Relaxed structures from a DFT study of these cases:
- a top Si atom (originally bonded to 4 O) carrying 1 hfac (the surface has 1 H on its O atoms) on amorphous SiO2 with 1.4 free OH per nm²
- a top Si atom (originally bonded to 4 O) carrying 2 hfac (the surface has 2 H on its O atoms) on amorphous SiO2 with 1.4 free OH per nm²
- a top Si atom (originally bonded to 4 O) on amorphous SiO2 with 1.4 free OH per nm²

They can include metastable forms and reference structures, such as a clean host or a free molecule. Learned potentials proposed many of the starting structures, and made any amorphous part.

A slab (C10F12H12O62Si29), relaxed in r2SCAN+rVV10 with the first 34 atoms held:
125
Lattice="12.0481 0 0 -0.1842 12.0409 0 0 0 30" pbc="T T F"
H 6.495 8.504 6
H 1.397 2.37 6.221
H 5.891 4.253 6.189
H 11.44 11.547 6.235
O 0.269 11.591 6.618
O 0.771 2.226 6.933
O 8.161 3.645 7.092
H 10.633 4.226 7.212
Si 6.606 3.958 7.436
Si 6.571 8.685 7.449
Si 0.771 0.764 7.654
O 7.192 10.182 7.744
H 2.94 4.14 7.884
Si 9.444 3.98 8.027
O 5.941 2.668 8.148
O 7.549 7.546 8.092
O 5.076 8.57 8.086
O 2.237 0.405 8.21
O 6.488 5.182 8.481
O 9.145 0.083 8.704
O 11.695 0.874 8.784
O 9.067 5.368 8.81
O 3.884 10.753 8.875
O 9.703 2.679 8.951
Si 7.654 6.183 8.968
Si 7.948 10.878 9.001
Si 3.326 0.06 9.346
Si 10.2 1.178 9.301
Si 4.285 9.267 9.312
O 8.806 9.659 9.647
O 2.968 8.441 9.835
O 6.863 11.426 10.101
O 5.329 9.28 10.562
O 2.308 11.819 10.685
Si 3.05 4.291 9.372
O 3.121 5.883 9.541
O 4.469 1.136 9.633
Si 5.365 2.456 9.621
O 4.419 3.69 10.028
O 1.821 3.663 10.235
O 6.698 2.328 10.523
O 7.334 6.418 10.538
Si 2.885 7.042 10.615
O 10.355 1.062 10.884
O 1.439 6.867 11.292
Si 9.119 9.454 11.265
O 9.078 3.204 11.598
O 11.742 3.19 11.673
O 4.119 7.104 11.674
O 10.567 10.018 11.679
Si 7.051 11.536 11.701
Si 7.669 2.458 11.774
Si 1.298 3.355 11.751
O 8.988 7.915 11.796
Si 10.432 2.314 11.927
Si 5.024 8.432 11.944
Si 7.651 6.982 12.018
Si 1.976 0.296 12.15
O 7.975 10.283 12.074
O 8.121 0.862 12.185
O 1.96 1.939 12.233
O 6.437 7.936 12.54
O 0.298 11.794 12.478
O 5.732 11.791 12.59
O 1.579 4.668 12.709
Si 0.97 6.207 12.703
H 10.817 6.755 12.663
O 11.411 6.01 12.816
O 4.216 9.394 12.926
O 6.822 3.024 12.984
Si 11.232 10.726 13.005
O 7.82 5.828 13.131
O 2.833 11.718 13.228
O 10.305 1.672 13.37
O 1.456 7.274 13.832
O -0.029 9.549 13.804
Si 9.098 0.611 13.931
Si 3.553 10.453 13.949
O 9.995 11.371 13.867
Si 5.966 12.002 14.247
O 7.557 11.668 14.402
Si 7.04 2.646 14.557
Si 1.108 8.688 14.609
O 5.905 1.486 14.806
O 8.464 1.916 14.822
Si 7.611 5.568 14.755
O 2.438 9.619 14.767
O 4.796 11.043 14.851
H 11.408 5.723 15.039
H 6.52 7.509 14.951
O 6.981 4.11 15.225
O 9.093 5.651 15.349
O 6.551 6.635 15.346
O 11.49 5.866 15.992
H 0.238 7.383 16.13
O 0.58 8.307 16.08
F 10.911 1.285 16.194
F 9.883 9.96 16.378
O 10.222 3.791 16.693
Si 10.003 5.608 16.736
O 9.75 7.399 17.02
C 10.231 1.514 17.314
C 9.602 2.91 17.349
F 9.301 0.56 17.449
C 10.038 9.637 17.654
O 8.478 5.439 17.761
C 10.369 8.153 17.822
C 8.481 3.108 18.147
F 10.987 10.414 18.187
F 11.082 1.415 18.347
C 7.981 4.391 18.272
F 5.784 5.222 18.313
O 10.876 5.456 18.341
F 8.884 9.887 18.301
H 8.006 2.279 18.643
C 11.212 7.74 18.849
C 11.376 6.386 19.05
C 6.714 4.665 19.085
H 11.704 8.461 19.48
F 6.214 3.541 19.613
F 1.146 5.09 19.788
F 6.995 5.507 20.088
C 0.146 5.857 20.227
F 11.412 5.113 21.021
F 0.663 6.848 20.96

A slab (C10F12H12O62Si29), relaxed in r2SCAN+rVV10 with the first 34 atoms held:
125
Lattice="12.0481 0 0 -0.1842 12.0409 0 0 0 30" pbc="T T F"
H 6.495 8.504 6
H 1.397 2.37 6.221
H 5.891 4.253 6.189
H 11.44 11.547 6.235
O 0.269 11.591 6.618
O 0.771 2.226 6.933
O 8.161 3.645 7.092
H 10.633 4.226 7.212
Si 6.606 3.958 7.436
Si 6.571 8.685 7.449
Si 0.771 0.764 7.654
O 7.192 10.182 7.744
H 2.94 4.14 7.884
Si 9.444 3.98 8.027
O 5.941 2.668 8.148
O 7.549 7.546 8.092
O 5.076 8.57 8.086
O 2.237 0.405 8.21
O 6.488 5.182 8.481
O 9.145 0.083 8.704
O 11.695 0.874 8.784
O 9.067 5.368 8.81
O 3.884 10.753 8.875
O 9.703 2.679 8.951
Si 7.654 6.183 8.968
Si 7.948 10.878 9.001
Si 3.326 0.06 9.346
Si 10.2 1.178 9.301
Si 4.285 9.267 9.312
O 8.806 9.659 9.647
O 2.968 8.441 9.835
O 6.863 11.426 10.101
O 5.329 9.28 10.562
O 2.308 11.819 10.685
Si 3.052 4.296 9.372
O 3.12 5.887 9.547
O 4.468 1.138 9.637
Si 5.364 2.457 9.621
O 4.421 3.692 10.028
O 1.826 3.663 10.236
O 6.693 2.33 10.534
O 7.34 6.392 10.543
Si 2.87 7.045 10.621
O 10.359 1.061 10.884
O 1.422 6.853 11.291
Si 9.123 9.455 11.263
O 9.088 3.208 11.594
O 11.751 3.194 11.679
O 4.094 7.114 11.69
O 10.571 10.032 11.674
Si 7.053 11.538 11.7
Si 7.68 2.463 11.77
Si 1.309 3.36 11.753
O 8.971 7.932 11.775
Si 10.442 2.315 11.92
Si 5.029 8.425 11.945
Si 7.666 6.989 12.011
Si 1.979 0.298 12.148
O 7.985 10.298 12.077
O 8.131 0.867 12.191
O 1.967 1.941 12.239
O 6.432 7.909 12.521
O 0.3 11.801 12.479
O 5.737 11.814 12.592
O 1.589 4.667 12.72
O 11.378 6.109 12.705
Si 0.938 6.204 12.7
O 4.237 9.412 12.921
O 6.855 3.032 12.996
Si 11.237 10.726 12.997
O 7.873 5.832 13.13
O 2.83 11.72 13.232
O 10.313 1.677 13.365
H 10.892 5.948 13.522
O 1.458 7.256 13.838
O -0.017 9.569 13.82
Si 9.105 0.604 13.911
Si 3.565 10.457 13.942
O 10.005 11.373 13.869
Si 5.973 12.013 14.248
O 7.562 11.675 14.403
Si 7.083 2.646 14.562
Si 1.119 8.684 14.585
Si 7.807 5.534 14.734
O 5.934 1.504 14.823
O 8.5 1.906 14.842
O 2.454 9.609 14.759
O 4.792 11.071 14.855
O 7.068 4.122 15.229
O 9.352 5.432 15.211
O 6.974 6.757 15.385
H 0.223 4.922 15.94
O 11.726 5.703 16.057
H 0.399 7.328 16.12
O 0.602 8.284 16.069
F 11.096 1.139 16.166
F 9.959 9.764 16.238
H 6.739 6.693 16.312
O 10.424 3.634 16.674
Si 10.174 5.437 16.657
O 9.93 7.208 16.876
F 9.431 0.4 17.34
C 10.366 1.352 17.254
C 9.741 2.749 17.264
C 10.155 9.459 17.506
O 8.565 5.281 17.581
C 10.503 7.982 17.7
C 8.563 2.949 17.973
F 11.104 10.254 18.013
C 8.045 4.225 18.056
F 5.946 5.305 18.093
F 9.012 9.696 18.186
F 11.168 1.25 18.328
H 8.045 2.113 18.413
O 10.867 5.298 18.392
C 6.735 4.487 18.801
C 11.265 7.592 18.795
F 6.063 3.362 19.046
C 11.356 6.244 19.082
H 11.725 8.329 19.431
F 1.079 5 19.994
F 7.001 5.082 19.973
C 0.03 5.757 20.338
F 11.253 5.013 21.083
F 0.475 6.771 21.087

A slab (C10F12H12O62Si29), relaxed in r2SCAN+rVV10 with the first 34 atoms held:
125
Lattice="12.0481 0 0 -0.1842 12.0409 0 0 0 30" pbc="T T F"
H 6.495 8.504 6
H 1.397 2.37 6.221
H 5.891 4.253 6.189
H 11.44 11.547 6.235
O 0.269 11.591 6.618
O 0.771 2.226 6.933
O 8.161 3.645 7.092
H 10.633 4.226 7.212
Si 6.606 3.958 7.436
Si 6.571 8.685 7.449
Si 0.771 0.764 7.654
O 7.192 10.182 7.744
H 2.94 4.14 7.884
Si 9.444 3.98 8.027
O 5.941 2.668 8.148
O 7.549 7.546 8.092
O 5.076 8.57 8.086
O 2.237 0.405 8.21
O 6.488 5.182 8.481
O 9.145 0.083 8.704
O 11.695 0.874 8.784
O 9.067 5.368 8.81
O 3.884 10.753 8.875
O 9.703 2.679 8.951
Si 7.654 6.183 8.968
Si 7.948 10.878 9.001
Si 3.326 0.06 9.346
Si 10.2 1.178 9.301
Si 4.285 9.267 9.312
O 8.806 9.659 9.647
O 2.968 8.441 9.835
O 6.863 11.426 10.101
O 5.329 9.28 10.562
O 2.308 11.819 10.685
Si 3.051 4.296 9.372
O 3.118 5.887 9.548
O 4.468 1.138 9.637
Si 5.364 2.458 9.621
O 4.421 3.693 10.028
O 1.826 3.662 10.236
O 6.694 2.33 10.533
O 7.34 6.392 10.542
Si 2.87 7.045 10.623
O 10.36 1.062 10.884
O 1.423 6.855 11.294
Si 9.124 9.456 11.263
O 9.088 3.208 11.593
O 11.751 3.194 11.68
O 4.095 7.114 11.69
O 10.571 10.032 11.674
Si 7.053 11.538 11.7
Si 7.68 2.463 11.769
Si 1.31 3.36 11.754
O 8.972 7.932 11.775
Si 10.442 2.316 11.92
Si 5.03 8.425 11.945
Si 7.667 6.989 12.011
Si 1.979 0.298 12.148
O 7.986 10.299 12.077
O 8.131 0.868 12.19
O 1.967 1.941 12.239
O 6.433 7.909 12.52
O 0.3 11.802 12.479
O 5.737 11.814 12.592
O 1.59 4.667 12.72
O 11.379 6.107 12.706
Si 0.938 6.204 12.702
O 4.238 9.411 12.921
O 6.854 3.033 12.995
Si 11.237 10.726 12.998
O 7.875 5.831 13.129
O 2.831 11.719 13.232
O 10.313 1.677 13.365
H 10.891 5.948 13.523
O 1.455 7.255 13.843
O -0.017 9.569 13.821
Si 9.105 0.605 13.91
Si 3.565 10.456 13.943
O 10.005 11.374 13.868
Si 5.973 12.013 14.247
O 7.562 11.676 14.402
Si 7.082 2.647 14.56
Si 1.117 8.684 14.588
Si 7.808 5.534 14.732
O 5.933 1.504 14.821
O 8.499 1.907 14.84
O 2.454 9.608 14.759
O 4.792 11.071 14.855
O 7.066 4.123 15.227
O 9.352 5.428 15.211
O 6.976 6.759 15.38
H 0.222 4.932 15.958
O 11.722 5.711 16.073
H 0.394 7.334 16.128
O 0.599 8.289 16.072
F 11.105 1.144 16.165
F 9.936 9.76 16.223
H 6.745 6.7 16.309
O 10.429 3.639 16.682
Si 10.167 5.439 16.662
O 9.917 7.211 16.872
F 9.436 0.401 17.331
C 10.371 1.353 17.251
C 9.743 2.749 17.262
C 10.136 9.466 17.493
O 8.552 5.276 17.575
C 10.478 7.989 17.699
C 8.556 2.942 17.956
C 8.03 4.215 18.036
F 11.089 10.261 17.99
F 5.95 5.33 18.084
F 8.996 9.714 18.175
F 11.168 1.247 18.328
H 8.033 2.102 18.384
O 10.843 5.309 18.405
C 6.707 4.459 18.761
C 11.223 7.606 18.808
F 6.013 3.331 18.92
C 11.307 6.26 19.105
H 11.668 8.348 19.449
F 6.952 4.978 19.973
F 0.93 4.944 20.106
C -0.071 5.781 20.393
F 11.088 5.125 21.149
F 0.421 6.795 21.11

A slab (C10F12H12O62Si29), relaxed in r2SCAN+rVV10 with the first 34 atoms held:
125
Lattice="12.0481 0 0 -0.1842 12.0409 0 0 0 30" pbc="T T F"
H 6.495 8.504 6
H 1.397 2.37 6.221
H 5.891 4.253 6.189
H 11.44 11.547 6.235
O 0.269 11.591 6.618
O 0.771 2.226 6.933
O 8.161 3.645 7.092
H 10.633 4.226 7.212
Si 6.606 3.958 7.436
Si 6.571 8.685 7.449
Si 0.771 0.764 7.654
O 7.192 10.182 7.744
H 2.94 4.14 7.884
Si 9.444 3.98 8.027
O 5.941 2.668 8.148
O 7.549 7.546 8.092
O 5.076 8.57 8.086
O 2.237 0.405 8.21
O 6.488 5.182 8.481
O 9.145 0.083 8.704
O 11.695 0.874 8.784
O 9.067 5.368 8.81
O 3.884 10.753 8.875
O 9.703 2.679 8.951
Si 7.654 6.183 8.968
Si 7.948 10.878 9.001
Si 3.326 0.06 9.346
Si 10.2 1.178 9.301
Si 4.285 9.267 9.312
O 8.806 9.659 9.647
O 2.968 8.441 9.835
O 6.863 11.426 10.101
O 5.329 9.28 10.562
O 2.308 11.819 10.685
Si 2.89 4.317 9.397
Si 5.311 2.542 9.624
O 4.479 1.157 9.659
O 2.899 5.899 9.687
O 4.27 3.711 9.99
O 1.662 3.663 10.274
O 7.326 6.48 10.511
O 6.59 2.771 10.587
Si 2.784 7.103 10.739
O 10.478 1.093 10.891
Si 9.23 9.527 11.237
O 10.758 9.96 11.539
O 9.189 3.271 11.644
O 1.395 6.925 11.592
O 8.111 1.036 11.719
Si 7.715 2.59 11.71
O 4.069 7.192 11.75
Si 7.189 11.665 11.655
Si 1.311 3.35 11.846
O 9.017 8.011 11.77
Si 7.711 7.073 11.949
Si 10.404 2.229 12.048
Si 5.064 8.47 11.958
O 11.775 3.09 12.057
O 8.192 10.47 12.074
Si 2.116 0.334 12.162
O 2.094 1.97 12.251
O 6.477 7.952 12.54
O 0.456 11.788 12.464
O 5.953 11.895 12.677
O 1.722 4.653 12.79
Si 11.532 10.552 12.854
O 7.931 5.868 12.985
O 4.42 9.516 12.966
O 7.07 3.026 13.095
Si 1.156 6.202 13.061
O 3.042 11.827 13.212
O 10.076 1.528 13.476
O 0.417 9.392 13.497
O 11.745 5.979 13.77
O 10.373 11.056 13.86
Si 3.814 10.613 13.968
O 1.904 7.275 14.07
Si 6.406 0.132 14.288
Si 9.655 0.246 14.418
O 7.838 11.929 14.44
Si 8.03 5.568 14.57
Si 1.461 8.784 14.595
F 0.495 1.272 14.652
Si 7.116 2.888 14.693
O 9.542 5.002 14.821
O 2.725 9.781 14.814
O 6.113 1.62 14.934
O 5.049 11.203 14.891
H 7.183 7.596 14.98
O 11.839 3.799 15.127
O 6.943 4.458 15.108
Si 11.096 5.486 15.239
H 9.163 3.14 15.429
O 7.713 6.921 15.415
F 2.446 1.668 15.491
O 8.478 2.455 15.477
F 9.077 9.357 15.516
C 1.127 1.867 15.645
C 0.83 3.371 15.717
O 10.491 7.136 15.692
O 10.137 0.402 15.955
O 0.8 8.775 16.065
O 0.537 6.085 16.204
H 0.45 7.932 16.357
H 9.575 0.993 16.464
C 1.73 4.094 16.492
C 1.512 5.434 16.692
C 9.851 7.481 16.734
C 9.352 8.931 16.741
F 0.762 1.311 16.806
F 3.214 7.067 16.81
H 2.576 3.596 16.936
O 10.688 4.802 16.974
F 10.297 9.706 17.277
F 8.246 9.049 17.491
C 2.463 6.263 17.563
C 10.098 5.413 17.912
C 9.647 6.718 17.877
F 3.276 5.472 18.271
F 1.754 7.01 18.415
H 9.113 7.137 18.713
F 9.218 3.445 18.85
C 9.908 4.548 19.159
F 11.105 4.176 19.631
F 9.257 5.195 20.128

A slab (C10F12H12O62Si29), relaxed in r2SCAN+rVV10 with the first 34 atoms held:
125
Lattice="12.0481 0 0 -0.1842 12.0409 0 0 0 30" pbc="T T F"
H 6.495 8.504 6
H 1.397 2.37 6.221
H 5.891 4.253 6.189
H 11.44 11.547 6.235
O 0.269 11.591 6.618
O 0.771 2.226 6.933
O 8.161 3.645 7.092
H 10.633 4.226 7.212
Si 6.606 3.958 7.436
Si 6.571 8.685 7.449
Si 0.771 0.764 7.654
O 7.192 10.182 7.744
H 2.94 4.14 7.884
Si 9.444 3.98 8.027
O 5.941 2.668 8.148
O 7.549 7.546 8.092
O 5.076 8.57 8.086
O 2.237 0.405 8.21
O 6.488 5.182 8.481
O 9.145 0.083 8.704
O 11.695 0.874 8.784
O 9.067 5.368 8.81
O 3.884 10.753 8.875
O 9.703 2.679 8.951
Si 7.654 6.183 8.968
Si 7.948 10.878 9.001
Si 3.326 0.06 9.346
Si 10.2 1.178 9.301
Si 4.285 9.267 9.312
O 8.806 9.659 9.647
O 2.968 8.441 9.835
O 6.863 11.426 10.101
O 5.329 9.28 10.562
O 2.308 11.819 10.685
Si 2.892 4.282 9.379
Si 5.315 2.529 9.629
O 2.95 5.872 9.597
O 4.489 1.142 9.654
O 4.264 3.686 9.997
O 1.655 3.629 10.242
O 7.338 6.448 10.534
O 6.568 2.75 10.629
Si 2.85 7.063 10.656
O 10.448 1.073 10.898
Si 9.193 9.506 11.249
O 1.453 6.949 11.44
O 9.172 3.255 11.613
O 10.705 9.968 11.58
Si 7.705 2.57 11.743
O 4.134 7.117 11.668
Si 7.153 11.637 11.659
O 8.07 1.008 11.771
Si 1.293 3.315 11.817
O 8.984 7.991 11.788
Si 5.03 8.452 11.933
Si 10.377 2.218 12.047
Si 7.672 7.065 11.982
O 11.753 3.066 12.051
O 8.147 10.44 12.087
Si 2.063 0.295 12.168
O 2.06 1.93 12.229
O 6.455 8.004 12.532
O 0.39 11.783 12.508
O 5.871 11.815 12.629
O 1.687 4.647 12.702
Si 1.087 6.188 12.833
O 4.28 9.422 12.945
Si 11.445 10.56 12.91
O 11.53 6.128 13.013
O 7.775 5.924 13.126
O 7.164 3.026 13.158
O 2.933 11.732 13.251
H 11.166 5.328 13.403
O 10.019 1.566 13.499
O 0.285 9.387 13.584
O 10.264 11.068 13.907
O 1.716 7.179 13.979
Si 3.692 10.498 13.988
Si 6.264 0.098 14.233
Si 9.549 0.284 14.417
O 7.714 12.026 14.444
Si 7.205 5.703 14.639
H 6.36 7.754 14.642
Si 1.331 8.652 14.597
Si 6.703 2.951 14.682
O 5.817 1.586 14.765
O 2.621 9.628 14.844
O 6.122 4.476 14.859
O 4.965 11.102 14.855
F 2.17 2.732 14.983
O 6.579 7.052 15.265
O 11.773 4.075 15.408
O 8.503 5.268 15.537
F 2.466 4.786 15.624
O 7.891 2.829 15.789
O 9.989 0.522 15.951
C 1.982 3.597 15.984
H 11.918 7.988 16.138
O 0.691 8.478 16.074
C 0.462 3.707 16.299
H 9.532 1.244 16.396
Si 8.594 4.076 16.64
F 2.694 3.162 17.039
O 9.808 3.069 17.169
F 10.154 8.281 17.63
C 0.065 3.353 17.652
O 9.591 5.427 17.66
O 7.317 4.217 17.793
F 4.674 5.102 17.919
C 10.838 3.12 17.998
C 9.059 6.339 18.327
H 0.828 3.237 18.406
C 6.946 5.264 18.456
C 7.713 6.367 18.722
C 10.001 7.489 18.703
C 5.509 5.151 18.956
F 11.196 7.02 19.056
H 7.312 7.194 19.284
F 9.89 1.524 19.441
C 10.451 2.738 19.416
F 5.362 4.033 19.674
F 5.176 6.193 19.723
F 9.513 8.226 19.703
F 9.532 3.61 19.891
F 11.488 2.745 20.252

A slab (C10F12H12O62Si29), relaxed in r2SCAN+rVV10 with the first 34 atoms held:
125
Lattice="12.0481 0 0 -0.1842 12.0409 0 0 0 30" pbc="T T F"
H 6.495 8.504 6
H 1.397 2.37 6.221
H 5.891 4.253 6.189
H 11.44 11.547 6.235
O 0.269 11.591 6.618
O 0.771 2.226 6.933
O 8.161 3.645 7.092
H 10.633 4.226 7.212
Si 6.606 3.958 7.436
Si 6.571 8.685 7.449
Si 0.771 0.764 7.654
O 7.192 10.182 7.744
H 2.94 4.14 7.884
Si 9.444 3.98 8.027
O 5.941 2.668 8.148
O 7.549 7.546 8.092
O 5.076 8.57 8.086
O 2.237 0.405 8.21
O 6.488 5.182 8.481
O 9.145 0.083 8.704
O 11.695 0.874 8.784
O 9.067 5.368 8.81
O 3.884 10.753 8.875
O 9.703 2.679 8.951
Si 7.654 6.183 8.968
Si 7.948 10.878 9.001
Si 3.326 0.06 9.346
Si 10.2 1.178 9.301
Si 4.285 9.267 9.312
O 8.806 9.659 9.647
O 2.968 8.441 9.835
O 6.863 11.426 10.101
O 5.329 9.28 10.562
O 2.308 11.819 10.685
Si 2.894 4.279 9.376
Si 5.313 2.527 9.625
O 2.956 5.869 9.593
O 4.49 1.14 9.653
O 4.266 3.684 9.999
O 1.654 3.611 10.222
O 7.343 6.439 10.54
O 6.576 2.739 10.613
Si 2.848 7.06 10.652
O 10.431 1.068 10.9
Si 9.194 9.502 11.25
O 1.448 6.947 11.423
O 9.167 3.252 11.62
O 10.705 9.963 11.583
Si 7.7 2.57 11.737
O 4.133 7.115 11.665
Si 7.151 11.632 11.66
O 8.058 1.007 11.8
Si 1.295 3.313 11.802
O 8.978 7.989 11.793
Si 5.022 8.452 11.932
Si 10.377 2.218 12.047
O 11.759 3.048 12.041
Si 7.666 7.064 11.989
O 8.149 10.441 12.088
Si 2.063 0.296 12.168
O 2.064 1.931 12.232
O 6.45 8.012 12.528
O 0.389 11.784 12.502
O 5.869 11.799 12.632
O 1.698 4.648 12.666
Si 1.075 6.183 12.815
O 11.509 6.136 12.899
O 4.274 9.42 12.948
Si 11.446 10.56 12.91
O 7.126 3.055 13.134
O 7.752 5.94 13.157
O 2.932 11.734 13.251
O 10.018 1.578 13.508
H 11.145 5.57 13.586
O 0.276 9.397 13.603
O 10.263 11.089 13.896
O 1.704 7.177 13.958
Si 3.678 10.492 13.991
Si 6.253 0.087 14.234
Si 9.539 0.291 14.413
O 7.705 12.023 14.464
H 6.299 7.783 14.605
Si 1.32 8.635 14.601
Si 6.681 2.952 14.656
Si 7.153 5.746 14.666
O 5.815 1.582 14.759
O 2.604 9.628 14.84
O 6.124 4.471 14.894
O 4.954 11.1 14.859
F 2.792 2.898 14.997
O 0.371 4.725 15.248
O 6.46 7.077 15.241
F 3.048 5.025 15.347
O 8.456 5.372 15.598
O 7.913 2.806 15.735
C 2.531 3.911 15.843
O 9.965 0.552 15.953
C 0.992 4.031 16.029
O 0.698 8.434 16.076
H 0.114 7.69 16.241
H 9.25 0.793 16.544
O 10.249 3.607 16.525
Si 8.685 4.039 16.455
F 3.155 3.636 17.003
C 0.441 3.276 17.134
C 11.165 3.161 17.353
O 10.148 6.105 17.713
H 1.115 2.806 17.832
O 8.037 4.171 17.963
F 9.516 1.837 18.429
F 5.354 4.454 18.392
C 9.412 6.768 18.416
F 11.051 8.492 18.391
F 8.969 9.097 18.429
C 10.66 2.517 18.639
C 7.564 5.163 18.701
C 8.119 6.366 18.93
C 9.855 8.183 18.861
F 11.549 1.684 19.166
C 6.248 4.758 19.342
F 10.388 3.468 19.55
H 7.582 7.053 19.566
F 6.422 3.67 20.105
F 5.738 5.727 20.104
F 9.888 8.252 20.205
